Relaxed structures: Cmcm ZrSi2(010) on P21 HfZrO4(001) [ferroelectric hafnia (100)]

2 cells of ZrSi2(010) on 1 of HfZrO4(001), with [10-1] along [100]; the film is strained by −2.5% and −3.1% in the plane and +2.5% along its normal. The learned potential PET-MAD placed the film on the substrate, for up to three pairs of terminations. DFT then relaxed up to 6 Å on each side of the interface, with the rest of the substrate held and the rest of the film rigid, and the same atoms of each slab alone.

The interface (8 Hf, 32 O, 16 Si and 16 Zr atoms), relaxed in r2SCAN+rVV10:
72
Lattice="5.0394 0 0 0 5.0603 0 0 0 50.4" pbc="T T F"
O 0.007 1.216 7.698
O 2.485 3.902 7.887
Hf 1.207 2.496 8.627
Hf 3.809 0.032 8.809
O 2.71 1.572 9.494
O 0.101 3.769 9.735
O 0.096 1.246 10.281
O 2.776 4.206 10.622
Zr 3.832 2.51 11.238
Zr 1.189 0.005 11.529
O 2.172 1.769 12.119
O 4.861 3.786 12.552
O 4.843 1.26 12.856
O 2.172 4.335 13.335
Hf 1.163 2.516 13.857
Hf 3.87 5.046 14.192
O 2.861 1.805 14.714
O 0.201 3.782 15.24
O 0.192 1.254 15.41
O 2.894 4.362 15.953
Zr 3.859 2.51 16.483
Zr 1.175 5.04 16.813
O 2.14 1.832 17.344
O 4.842 3.784 17.887
O 4.833 1.252 18.056
O 2.173 4.335 18.582
Hf 1.164 2.516 19.104
Hf 3.871 5.046 19.439
O 2.862 1.805 19.961
O 0.202 3.782 20.487
O 0.193 1.254 20.656
O 2.895 4.362 21.199
Zr 3.86 2.51 21.73
Zr 1.176 5.04 22.06
O 2.141 1.832 22.59
O 4.849 3.791 23.096
O 4.833 1.257 23.344
O 2.196 4.311 23.823
Hf 1.163 2.529 24.36
Hf 3.854 5.053 24.697
O 2.776 1.736 25.298
O 0.188 3.812 25.651
O 0.152 1.293 26.003
O 2.89 4.287 26.467
Zr 3.844 2.544 27.057
Zr 1.199 0.017 27.251
O 2.448 1.446 28.078
O 0.001 3.779 28.22
Zr 3.744 0.079 29.679
Zr 1.227 2.568 29.689
Si 1.237 0.053 30.578
Si 3.737 2.591 30.602
Si 2.482 1.32 32.106
Si 5.005 3.862 32.093
Zr 5.002 1.324 32.936
Zr 2.484 3.856 32.933
Si 1.224 0.06 35.122
Si 3.743 0.061 35.119
Si 1.223 2.591 35.119
Si 3.743 2.59 35.122
Zr 2.481 1.327 37.288
Zr 5 3.857 37.288
Si 5.001 1.327 38.147
Si 2.481 3.857 38.147
Si 3.743 0.059 39.698
Si 1.223 2.589 39.698
Zr 1.225 0.058 40.501
Zr 3.745 2.588 40.501
Si 2.49 1.318 42.709
Si 5.005 1.325 42.715
Si 5.01 3.849 42.709
Si 2.485 3.856 42.715

The slab of P21 HfZrO4(001) [ferroelectric hafnia (100)] alone (8 Hf, 32 O and 8 Zr atoms), relaxed in r2SCAN+rVV10:
48
Lattice="5.0394 0 0 0 5.0603 0 0 0 33.6" pbc="T T F"
O 0.007 1.216 6.533
O 2.485 3.902 6.723
Hf 1.207 2.496 7.463
Hf 3.809 0.032 7.645
O 2.71 1.572 8.329
O 0.101 3.769 8.571
O 0.096 1.246 9.117
O 2.776 4.206 9.458
Zr 3.832 2.51 10.073
Zr 1.189 0.005 10.365
O 2.172 1.769 10.954
O 4.861 3.786 11.388
O 4.843 1.26 11.692
O 2.172 4.335 12.171
Hf 1.163 2.516 12.693
Hf 3.87 5.046 13.028
O 2.861 1.805 13.55
O 0.201 3.782 14.076
O 0.192 1.254 14.245
O 2.894 4.362 14.788
Zr 3.859 2.51 15.319
Zr 1.175 5.04 15.649
O 2.14 1.832 16.18
O 4.842 3.784 16.722
O 4.833 1.252 16.892
O 2.173 4.335 17.418
Hf 1.164 2.516 17.939
Hf 3.871 5.046 18.275
O 2.862 1.805 18.797
O 0.202 3.782 19.323
O 0.193 1.254 19.492
O 2.895 4.362 20.035
Zr 3.86 2.51 20.566
Zr 1.176 5.04 20.896
O 2.141 1.832 21.426
O 4.849 3.793 21.913
O 4.852 1.255 22.229
O 2.202 4.284 22.642
Hf 1.179 2.544 23.214
Hf 3.836 5.052 23.534
O 2.74 1.666 24.127
O 0.126 3.79 24.463
O 0.083 1.247 24.99
O 2.754 4.141 25.254
Zr 3.82 2.577 25.956
Zr 1.218 5.043 26.112
O 2.484 1.409 26.875
O 0.034 3.766 27.062

The strained slab of Cmcm ZrSi2(010) alone (16 Si and 8 Zr atoms), relaxed in r2SCAN+rVV10:
24
Lattice="5.0394 0 0 0 5.0603 0 0 0 25.92" pbc="T T F"
Zr 3.759 0.066 6.466
Zr 1.239 2.596 6.466
Si 1.239 0.066 7.103
Si 3.759 2.596 7.105
Si 2.499 1.33 8.673
Si 5.019 3.861 8.673
Zr 5.019 1.331 9.582
Zr 2.499 3.861 9.582
Si 1.24 0.065 11.748
Si 3.759 0.066 11.745
Si 1.24 2.596 11.745
Si 3.76 2.595 11.748
Zr 2.497 1.332 13.913
Zr 5.017 3.862 13.913
Si 5.017 1.333 14.772
Si 2.497 3.863 14.772
Si 3.759 0.064 16.323
Si 1.24 2.594 16.323
Zr 1.241 0.063 17.126
Zr 3.761 2.593 17.126
Si 2.507 1.324 19.334
Si 5.021 1.331 19.34
Si 2.501 3.861 19.34
Si 5.026 3.854 19.334

The interface (8 Hf, 32 O, 16 Si and 16 Zr atoms), relaxed in r2SCAN+rVV10:
72
Lattice="5.0394 0 0 0 5.0603 0 0 0 50.4" pbc="T T F"
O 5.006 1.251 7.699
O 2.551 3.938 7.874
Zr 3.819 2.526 8.657
Zr 1.22 0.051 8.807
O 2.286 1.614 9.51
O 4.958 3.786 9.78
O 4.916 1.265 10.303
O 2.312 4.186 10.628
Hf 1.201 2.529 11.235
Hf 3.86 0.02 11.552
O 2.828 1.747 12.128
O 0.189 3.791 12.537
O 0.182 1.266 12.854
O 2.894 4.362 13.341
Zr 3.859 2.51 13.871
Zr 1.175 5.04 14.201
O 2.14 1.832 14.732
O 4.842 3.784 15.275
O 4.833 1.252 15.444
O 2.173 4.335 15.97
Hf 1.164 2.516 16.492
Hf 3.871 5.046 16.827
O 2.862 1.805 17.349
O 0.202 3.782 17.875
O 0.193 1.254 18.045
O 2.895 4.362 18.587
Zr 3.86 2.51 19.118
Zr 1.176 5.04 19.448
O 2.141 1.832 19.979
O 4.843 3.784 20.521
O 4.834 1.252 20.691
O 2.174 4.335 21.217
Hf 1.165 2.516 21.739
Hf 3.872 5.046 22.074
O 2.863 1.805 22.596
O 0.198 3.788 23.094
O 0.191 1.257 23.336
O 2.874 4.332 23.826
Zr 3.862 2.522 24.378
Zr 1.192 5.042 24.7
O 2.219 1.756 25.306
O 4.872 3.801 25.679
O 4.869 1.28 26.049
O 2.205 4.241 26.472
Hf 1.198 2.533 27.061
Hf 3.854 -0.001 27.285
O 2.594 1.431 28.046
O 0.022 3.76 28.213
Zr 1.3 0.064 29.674
Zr 3.82 2.546 29.684
Si 3.805 0.031 30.563
Si 1.312 2.573 30.594
Si 2.565 1.299 32.098
Si 0.04 3.843 32.082
Zr 0.045 1.304 32.923
Zr 2.563 3.835 32.92
Si 1.304 0.04 35.108
Si 3.823 0.04 35.11
Si 1.304 2.571 35.11
Si 3.823 2.57 35.108
Zr 2.561 1.304 37.276
Zr 0.041 3.834 37.276
Si 0.042 1.303 38.135
Si 2.561 3.833 38.135
Si 1.303 0.041 39.686
Si 3.823 2.571 39.686
Zr 3.825 0.042 40.489
Zr 1.305 2.572 40.489
Si 0.045 1.305 42.703
Si 2.57 1.312 42.697
Si 0.051 3.842 42.697
Si 2.565 3.835 42.703

The slab of P21 HfZrO4(001) [ferroelectric hafnia (100)] alone (8 Hf, 32 O and 8 Zr atoms), relaxed in r2SCAN+rVV10:
48
Lattice="5.0394 0 0 0 5.0603 0 0 0 33.6" pbc="T T F"
O 5.006 1.251 6.532
O 2.551 3.938 6.706
Zr 3.819 2.526 7.489
Zr 1.22 0.051 7.64
O 2.286 1.614 8.342
O 4.958 3.786 8.613
O 4.916 1.265 9.136
O 2.312 4.186 9.46
Hf 1.201 2.529 10.067
Hf 3.86 0.02 10.384
O 2.828 1.747 10.961
O 0.189 3.791 11.37
O 0.182 1.266 11.687
O 2.894 4.362 12.173
Zr 3.859 2.51 12.704
Zr 1.175 5.04 13.034
O 2.14 1.832 13.564
O 4.842 3.784 14.107
O 4.833 1.252 14.277
O 2.173 4.335 14.802
Hf 1.164 2.516 15.324
Hf 3.871 5.046 15.66
O 2.862 1.805 16.182
O 0.202 3.782 16.707
O 0.193 1.254 16.877
O 2.895 4.362 17.42
Zr 3.86 2.51 17.95
Zr 1.176 5.04 18.281
O 2.141 1.832 18.811
O 4.843 3.784 19.354
O 4.834 1.252 19.524
O 2.174 4.335 20.049
Hf 1.165 2.516 20.571
Hf 3.872 5.046 20.907
O 2.863 1.805 21.429
O 0.199 3.792 21.909
O 0.171 1.255 22.212
O 2.872 4.308 22.646
Zr 3.847 2.536 23.235
Zr 1.206 5.04 23.527
O 2.247 1.69 24.126
O 4.941 3.775 24.482
O 4.934 1.231 25.027
O 2.334 4.099 25.265
Hf 1.229 2.558 25.948
Hf 3.837 5.013 26.135
O 2.553 1.369 26.854
O 5.031 3.733 27.061

The interface (8 Hf, 32 O, 16 Si and 16 Zr atoms), relaxed in r2SCAN+rVV10:
72
Lattice="5.0394 0 0 0 5.0603 0 0 0 50.4" pbc="T T F"
O 0.007 1.216 7.591
O 2.485 3.902 7.78
Hf 1.207 2.496 8.52
Hf 3.809 0.032 8.702
O 2.71 1.572 9.387
O 0.101 3.769 9.628
O 0.096 1.246 10.174
O 2.776 4.206 10.515
Zr 3.832 2.51 11.131
Zr 1.189 0.005 11.422
O 2.172 1.769 12.012
O 4.861 3.786 12.445
O 4.843 1.26 12.749
O 2.172 4.335 13.228
Hf 1.163 2.516 13.75
Hf 3.87 5.046 14.085
O 2.861 1.805 14.607
O 0.201 3.782 15.133
O 0.192 1.254 15.303
O 2.894 4.362 15.845
Zr 3.859 2.51 16.376
Zr 1.175 5.04 16.706
O 2.14 1.832 17.237
O 4.842 3.784 17.779
O 4.833 1.252 17.949
O 2.173 4.335 18.475
Hf 1.164 2.516 18.997
Hf 3.871 5.046 19.332
O 2.862 1.805 19.854
O 0.202 3.782 20.38
O 0.193 1.254 20.549
O 2.895 4.362 21.092
Zr 3.86 2.51 21.623
Zr 1.176 5.04 21.953
O 2.141 1.832 22.483
O 4.852 3.79 22.98
O 4.83 1.254 23.237
O 2.198 4.31 23.724
Hf 1.166 2.533 24.252
Hf 3.849 0 24.596
O 2.772 1.731 25.205
O 0.183 3.824 25.525
O 0.149 1.299 25.869
O 2.895 4.289 26.418
Zr 3.904 2.569 26.959
Zr 1.226 0.104 27.13
O 2.434 1.573 27.948
O 0.119 3.793 28.073
Si 5.006 1.374 29.365
Zr 2.495 1.419 30.204
Zr 0.007 3.904 30.245
Si 2.532 3.957 30.224
Si 1.244 0.125 32.433
Si 3.76 0.12 32.435
Si 1.244 2.645 32.445
Si 3.762 2.645 32.441
Zr 5.021 1.385 34.626
Zr 2.502 3.915 34.626
Si 2.502 1.386 35.485
Si 5.022 3.916 35.485
Si 1.243 0.119 37.025
Si 3.763 2.649 37.025
Zr 3.764 0.119 37.887
Zr 1.244 2.649 37.887
Si 5.024 1.382 40.047
Si 2.504 3.913 40.047
Si 2.502 1.38 40.05
Si 5.021 3.911 40.05
Zr 1.238 0.113 42.184
Zr 3.758 2.643 42.184
Si 3.757 0.113 42.872
Si 1.237 2.643 42.872

The strained slab of Cmcm ZrSi2(010) alone (16 Si and 8 Zr atoms), relaxed in r2SCAN+rVV10:
24
Lattice="5.0394 0 0 0 5.0603 0 0 0 26.88" pbc="T T F"
Si 5.034 1.378 6.694
Si 2.514 3.908 6.696
Zr 2.514 1.378 7.471
Zr 5.034 3.908 7.471
Si 1.255 0.113 9.629
Si 3.774 0.113 9.627
Si 1.255 2.643 9.627
Si 3.774 2.643 9.629
Zr 5.035 1.378 11.808
Zr 2.515 3.908 11.808
Si 2.515 1.379 12.667
Si 5.035 3.909 12.667
Si 1.256 0.112 14.207
Si 3.776 2.642 14.207
Zr 3.777 0.112 15.069
Zr 1.257 2.642 15.069
Si 2.515 1.373 17.232
Si 5.037 1.375 17.229
Si 2.518 3.905 17.229
Si 5.035 3.904 17.232
Zr 1.252 0.106 19.366
Zr 3.771 2.636 19.366
Si 3.77 0.106 20.054
Si 1.25 2.636 20.054
